Relaxed surfaces of GaV2O5 (P-1)

Miller indices refer to the conventional cell with roughly a = 6.1 Å, b = 9.1 Å, c = 10.0 Å, alpha = 95.1°, beta = 107.9°, gamma = 99.5°. A slab's termination, or an adsorbate's site, needn't be the most stable one. Unless it was free, the lattice is the bulk crystal's, which may come from another functional.

A (001) slab with H added as an adsorbate (12 Ga, 1 H, 60 O and 24 V atoms, net moment 1 μB), relaxed in r2SCAN+U with the first 31 atoms held:
97
Lattice="6.0359 0 0 -1.4972 8.8688 0 0 0 32.9514" pbc="T T F"
O 4.78 6.636 6.289
O 3.075 4.492 6.847
O 0.022 2.018 6.915
O 3.058 2.019 6.913
O 0.024 4.453 6.963
Ga 1.553 3.291 7.157
V 4.562 3.274 7.215
V -0.152 6.332 7.53
V 3.168 6.313 7.52
O 3.059 8.343 7.566
O 0.058 8.373 7.715
Ga 0.029 0.461 7.893
Ga 3.065 0.471 7.93
O 1.527 6.222 8.479
O 4.558 6.173 8.798
O 4.525 3.174 8.933
O 1.565 3.072 9.018
O 0.013 0.886 9.773
O 3.083 0.905 9.787
V 0.052 2.98 10.188
V 3.02 3.046 10.22
O 0.042 4.819 10.603
O 3.058 4.758 10.582
V 1.52 6.064 10.665
O 3.052 7.443 10.671
O 0.044 7.46 10.726
V 4.581 6.052 10.751
V 1.544 0.299 11.036
V 4.548 0.269 11.029
O 1.579 2.412 11.423
O 4.548 2.428 11.376
O 0.016 0.32 12.237
O 3.062 0.282 12.233
O 1.593 6.013 12.582
O 4.554 6.017 12.653
Ga 4.568 2.933 13.183
Ga 1.57 2.968 13.207
O 0.04 3.891 13.435
O 3.079 3.922 13.417
V 0.06 5.851 13.844
V 3.049 5.913 13.861
V 0.074 0.059 14.146
Ga 3.054 0.081 14.153
O 0.064 7.74 14.23
O 3.042 7.669 14.197
O 1.586 1.484 14.302
O 4.536 1.459 14.292
O 1.615 5.38 15.191
O 4.492 5.399 15.25
O -0.019 0.416 16.159
O 3.067 0.442 16.165
O 0.008 3.032 16.217
O 3.062 3.107 16.249
V 1.492 1.841 16.309
Ga 4.549 1.822 16.298
V 0.014 4.929 16.591
V 3.055 4.867 16.573
O 0.026 6.887 17.027
O 3.029 6.853 17.037
Ga 1.538 7.84 17.283
Ga 4.534 7.813 17.282
O 1.553 4.76 17.789
O 4.519 4.761 17.85
O 1.552 1.579 18.216
O 4.539 1.627 18.214
O 1.555 8.344 19.092
O 4.513 8.371 19.065
V 0.023 1.597 19.408
V 3.058 1.632 19.415
O 0.022 3.309 19.729
V 1.526 4.722 19.688
V 4.588 4.711 19.741
O 3.058 3.33 19.775
O 0.031 5.948 19.853
O 3.066 6.009 19.874
V 3.053 7.71 20.29
V 0.029 7.789 20.298
O 1.563 1.02 20.689
O 4.524 1.025 20.661
O 1.588 7.627 21.547
O 4.545 7.673 21.484
O 1.556 4.622 21.662
O 4.569 4.566 22.007
Ga 1.562 1.422 22.547
Ga 4.515 1.481 22.483
O 0.032 2.393 22.698
V 0.177 4.323 22.834
O 3.03 2.47 22.915
V 2.9 4.516 22.975
Ga 4.475 7.602 23.329
V 1.573 7.578 23.359
O 4.576 0.014 23.578
O 0.01 8.781 23.594
O -0.108 6.286 23.69
O 3.044 6.332 23.711
O 1.22 4.22 24.181
H -0.021 5.989 24.605

A (001) slab with H added as an adsorbate (12 Ga, 1 H, 60 O and 24 V atoms, net moment 1 μB), relaxed in r2SCAN+U with the first 31 atoms held:
97
Lattice="6.0359 0 0 -1.4972 8.8688 0 0 0 32.9514" pbc="T T F"
O 4.78 6.636 6.289
O 3.075 4.492 6.847
O 0.022 2.018 6.915
O 3.058 2.019 6.913
O 0.024 4.453 6.963
Ga 1.553 3.291 7.157
V 4.562 3.274 7.215
V -0.152 6.332 7.53
V 3.168 6.313 7.52
O 3.059 8.343 7.566
O 0.058 8.373 7.715
Ga 0.029 0.461 7.893
Ga 3.065 0.471 7.93
O 1.527 6.222 8.479
O 4.558 6.173 8.798
O 4.525 3.174 8.933
O 1.565 3.072 9.018
O 0.013 0.886 9.773
O 3.083 0.905 9.787
V 0.052 2.98 10.188
V 3.02 3.046 10.22
O 0.042 4.819 10.603
O 3.058 4.758 10.582
V 1.52 6.064 10.665
O 3.052 7.443 10.671
O 0.044 7.46 10.726
V 4.581 6.052 10.751
V 1.544 0.299 11.036
V 4.548 0.269 11.029
O 1.579 2.412 11.423
O 4.548 2.428 11.376
O 0.016 0.32 12.237
O 3.062 0.282 12.233
O 1.593 6.013 12.582
O 4.554 6.018 12.654
Ga 4.568 2.933 13.183
Ga 1.569 2.969 13.207
O 0.039 3.892 13.435
O 3.079 3.923 13.416
V 0.059 5.852 13.845
V 3.048 5.913 13.861
V 0.073 0.061 14.147
Ga 3.053 0.081 14.153
O 0.063 7.741 14.23
O 3.041 7.669 14.197
O 1.585 1.485 14.303
O 4.535 1.46 14.293
O 1.614 5.379 15.19
O 4.49 5.4 15.25
O -0.02 0.417 16.159
O 3.065 0.443 16.165
O 0.006 3.033 16.22
O 3.061 3.11 16.247
V 1.491 1.842 16.31
Ga 4.547 1.822 16.299
V 0.012 4.929 16.592
V 3.057 4.868 16.573
O 0.027 6.886 17.024
O 3.026 6.853 17.037
Ga 1.537 7.842 17.285
Ga 4.534 7.811 17.278
O 1.553 4.758 17.789
O 4.519 4.762 17.852
O 1.557 1.587 18.217
O 4.529 1.631 18.217
O 1.554 8.35 19.092
O 4.514 8.372 19.057
V 0.02 1.597 19.407
V 3.057 1.634 19.421
O 0.019 3.308 19.719
V 1.514 4.72 19.683
V 4.596 4.715 19.75
O 3.057 3.331 19.799
O 0.033 5.958 19.851
O 3.063 6.012 19.867
V 3.052 7.704 20.285
V 0.029 7.799 20.308
O 1.544 1.032 20.682
O 4.532 1.006 20.674
O 1.611 7.61 21.531
O 4.523 7.671 21.48
O 1.532 4.628 21.665
O 4.598 4.598 21.986
Ga 4.567 1.414 22.518
Ga 1.507 1.489 22.52
O -0.006 2.459 22.752
V 2.941 4.349 22.846
O 3.06 2.405 22.876
V 0.208 4.51 22.958
Ga 4.608 7.596 23.326
V 1.491 7.584 23.366
O 1.488 0.005 23.572
O 0 6.371 23.626
O 3.085 8.774 23.605
O 3.142 6.195 23.807
O 1.362 4.184 24.171
H 3.035 6.014 24.75

A (001) slab with H added as an adsorbate (12 Ga, 1 H, 60 O and 24 V atoms, net moment 1 μB), relaxed in r2SCAN+U with the first 31 atoms held:
97
Lattice="6.0359 0 0 -1.4972 8.8688 0 0 0 32.9514" pbc="T T F"
O 4.78 6.636 6.289
O 3.075 4.492 6.847
O 0.022 2.018 6.915
O 3.058 2.019 6.913
O 0.024 4.453 6.963
Ga 1.553 3.291 7.157
V 4.562 3.274 7.215
V -0.152 6.332 7.53
V 3.168 6.313 7.52
O 3.059 8.343 7.566
O 0.058 8.373 7.715
Ga 0.029 0.461 7.893
Ga 3.065 0.471 7.93
O 1.527 6.222 8.479
O 4.558 6.173 8.798
O 4.525 3.174 8.933
O 1.565 3.072 9.018
O 0.013 0.886 9.773
O 3.083 0.905 9.787
V 0.052 2.98 10.188
V 3.02 3.046 10.22
O 0.042 4.819 10.603
O 3.058 4.758 10.582
V 1.52 6.064 10.665
O 3.052 7.443 10.671
O 0.044 7.46 10.726
V 4.581 6.052 10.751
V 1.544 0.299 11.036
V 4.548 0.269 11.029
O 1.579 2.412 11.423
O 4.548 2.428 11.376
O 0.017 0.32 12.236
O 3.064 0.282 12.233
O 1.592 6.01 12.583
O 4.553 6.019 12.655
Ga 4.565 2.934 13.184
Ga 1.566 2.966 13.207
O 0.038 3.892 13.436
O 3.074 3.922 13.417
V 0.061 5.851 13.847
V 3.054 5.912 13.863
V 0.08 0.06 14.146
Ga 3.059 0.082 14.154
O 0.069 7.739 14.227
O 3.042 7.668 14.198
O 1.594 1.482 14.301
O 4.543 1.461 14.292
O 1.606 5.374 15.216
O 4.481 5.399 15.23
O -0.003 0.416 16.151
O 3.088 0.445 16.167
O 0.036 3.028 16.224
O 3.078 3.11 16.25
V 1.514 1.839 16.311
Ga 4.572 1.823 16.302
V 0.056 4.932 16.592
V 3.117 4.867 16.574
O 0.065 6.888 17.008
O 3.053 6.85 17.049
Ga 1.567 7.848 17.292
Ga 4.568 7.807 17.264
O 4.579 4.765 17.807
O 1.608 4.74 17.854
O 1.59 1.608 18.218
O 4.575 1.631 18.223
O 4.593 8.385 19.026
O 1.574 8.38 19.091
V 0.069 1.618 19.411
V 3.092 1.644 19.424
O 0.067 3.321 19.727
V 1.581 4.776 19.682
O 3.081 3.335 19.758
V 4.607 4.722 19.787
O 0.097 5.964 19.827
O 3.051 5.963 19.855
V 0.046 7.798 20.279
V 3.101 7.785 20.27
O 1.579 1.034 20.706
O 4.582 1.029 20.684
O 4.591 7.672 21.456
O 1.576 7.56 21.555
O 1.563 4.555 21.655
O 4.592 4.56 21.778
Ga 4.588 1.43 22.539
Ga 1.571 1.463 22.583
O 0.041 2.427 22.873
O 3.101 2.433 22.873
V 0.131 4.466 22.873
V 3.009 4.467 22.864
V 1.573 7.485 23.258
Ga 4.593 7.484 23.309
O 0.053 6.269 23.612
O 3.09 6.263 23.602
O 3.077 8.747 23.55
O 0.075 8.752 23.55
O 1.565 4.108 24.251
H 1.566 4.763 24.955

A (001) slab (12 Ga, 60 O and 24 V atoms), relaxed in r2SCAN+U with the first 31 atoms held:
96
Lattice="6.0359 0 0 -1.4972 8.8688 0 0 0 32.9514" pbc="T T F"
O 4.78 6.636 6.289
O 3.075 4.492 6.847
O 0.022 2.018 6.915
O 3.058 2.019 6.913
O 0.024 4.453 6.963
Ga 1.553 3.291 7.157
V 4.562 3.274 7.215
V -0.152 6.332 7.53
V 3.168 6.313 7.52
O 3.059 8.343 7.566
O 0.058 8.373 7.715
Ga 0.029 0.461 7.893
Ga 3.065 0.471 7.93
O 1.527 6.222 8.479
O 4.558 6.173 8.798
O 4.525 3.174 8.933
O 1.565 3.072 9.018
O 0.013 0.886 9.773
O 3.083 0.905 9.787
V 0.052 2.98 10.188
V 3.02 3.046 10.22
O 0.042 4.819 10.603
O 3.058 4.758 10.582
V 1.52 6.064 10.665
O 3.052 7.443 10.671
O 0.044 7.46 10.726
V 4.581 6.052 10.751
V 1.544 0.299 11.036
V 4.548 0.269 11.029
O 1.579 2.412 11.423
O 4.548 2.428 11.376
O 0.016 0.321 12.235
O 3.063 0.282 12.232
O 1.593 6.011 12.585
O 4.553 6.019 12.655
Ga 4.566 2.935 13.183
Ga 1.567 2.968 13.206
O 0.038 3.893 13.436
O 3.076 3.924 13.416
V 0.061 5.852 13.846
V 3.053 5.911 13.864
V 0.078 0.062 14.143
Ga 3.057 0.084 14.153
O 0.067 7.741 14.227
O 3.042 7.668 14.198
O 1.59 1.485 14.3
O 4.541 1.462 14.29
O 1.611 5.372 15.214
O 4.483 5.398 15.24
O -0.006 0.421 16.147
O 3.081 0.446 16.162
O 0.024 3.035 16.224
V 1.509 1.846 16.311
Ga 4.565 1.824 16.301
O 3.076 3.112 16.251
V 0.034 4.929 16.602
V 3.092 4.871 16.578
O 0.052 6.881 17.005
O 3.045 6.851 17.04
Ga 1.556 7.844 17.281
Ga 4.559 7.809 17.256
O 1.589 4.751 17.837
O 4.555 4.761 17.844
O 1.576 1.612 18.214
O 4.561 1.633 18.219
O 4.575 8.389 19.013
O 1.556 8.37 19.076
V 0.052 1.612 19.412
V 3.077 1.642 19.421
O 0.055 3.316 19.736
V 1.571 4.772 19.682
O 3.075 3.333 19.782
V 4.6 4.711 19.789
O 0.068 5.954 19.836
O 3.048 5.955 19.861
V 0.025 7.794 20.268
V 3.084 7.781 20.257
O 1.574 1.02 20.68
O 4.549 1.023 20.666
O 4.567 7.69 21.439
O 1.56 7.577 21.539
O 1.554 4.596 21.633
O 4.594 4.546 21.963
Ga 4.555 1.439 22.528
Ga 1.55 1.44 22.565
O 0.028 2.409 22.746
O 3.059 2.433 22.88
V 0.245 4.454 22.914
V 2.96 4.464 22.914
V 1.544 7.498 23.244
Ga 4.561 7.48 23.296
O 0.04 6.306 23.52
O 0.05 8.756 23.548
O 3.059 8.755 23.534
O 3.042 6.273 23.594
O 1.356 4.138 24.144
